Relaxed structures: In0.5Ga0.5P/In0.4375Al0.5625P on GaAs(001)

Each layer is strained to the substrate's lattice, and an alloy is one quasirandom cell.

A superlattice of the two layers (Al14Ga12In22P48), relaxed in r2SCAN:
96
Lattice="7.9917 0 0 0 7.9917 0 0 0 33.8796" pbc="T T T"
Ga 4.023 4.028 0.649
Ga 7.956 4.036 0.599
Ga 4.031 7.955 0.672
In 7.959 7.96 0.66
P 1.985 4 1.882
P 2.106 0.002 2.014
P 5.997 4.097 1.994
P 5.885 7.885 2.127
In 2.037 2.044 3.485
In 5.961 2.036 3.49
Ga 5.956 5.948 3.478
In 2.028 5.953 3.485
P 7.878 5.988 4.839
P 0.005 1.992 4.961
P 4.104 5.883 4.956
P 3.998 2.111 5.078
Ga 4.036 4.035 6.437
In 7.956 4.03 6.429
In 7.948 7.946 6.433
In 4.031 7.957 6.434
P 2.104 4.105 7.796
P 5.89 4 7.911
P 1.992 7.88 7.917
P 5.991 0.004 8.031
In 2.026 2.034 9.267
Ga 5.956 2.04 9.287
Ga 2.032 5.952 9.261
Ga 5.965 5.961 9.273
P 0.002 5.881 10.537
P 7.883 2.117 10.644
P 3.999 5.986 10.629
P 4.097 2 10.737
Ga 4.022 4.028 11.998
Ga 7.952 4.036 12.017
Ga 4.034 7.954 11.993
In 7.96 7.961 11.993
P 2.113 0.002 13.335
P 2.01 4 13.267
P 5.966 4.104 13.381
P 5.883 7.887 13.448
In 2.068 2.018 14.84
In 5.934 2.015 14.841
In 2.059 5.979 14.84
Ga 5.935 5.982 14.836
P 7.884 5.994 16.152
P 0.005 1.996 16.268
P 4.109 5.985 16.368
P 4.002 2 16.487
Al 4.031 4.024 17.735
In 7.952 4.031 17.731
In 7.954 7.954 17.734
Al 4.032 7.957 17.753
P 2.103 4.109 19.088
P 2.093 7.879 19.117
P 5.88 3.996 19.206
P 5.896 7.99 19.233
In 2.049 2.014 20.521
Al 5.948 2.013 20.534
Al 2.045 5.978 20.518
Al 5.949 5.977 20.527
P 0 5.895 21.771
P 7.887 2.095 21.88
P 3.997 5.992 21.904
P 4.109 1.996 22.015
Al 7.958 4.029 23.25
Al 4.023 4.026 23.265
Al 4.026 7.959 23.267
In 7.954 7.958 23.262
P 2.003 3.998 24.515
P 2.106 0.001 24.607
P 5.98 4.108 24.628
P 5.877 7.884 24.721
In 2.061 2.022 26.105
In 5.941 2.021 26.102
In 2.058 5.972 26.106
Al 5.946 5.975 26.104
P 7.888 5.99 27.424
P 0.004 2 27.541
P 4.114 5.98 27.629
P 4.002 2.005 27.744
Al 4.028 4.024 29.004
In 7.953 4.031 29.01
Al 4.03 7.958 29.008
In 7.957 7.954 29.003
P 2.106 4.106 30.363
P 2.098 7.881 30.38
P 5.891 -0.001 30.494
P 5.875 3.996 30.478
In 2.052 2.008 31.791
Al 5.945 2.01 31.8
Al 2.048 5.982 31.783
Al 5.947 5.983 31.791
P 0 5.915 33.024
P 7.886 2.084 33.136
P 3.999 5.997 33.17
P 4.109 1.99 33.282
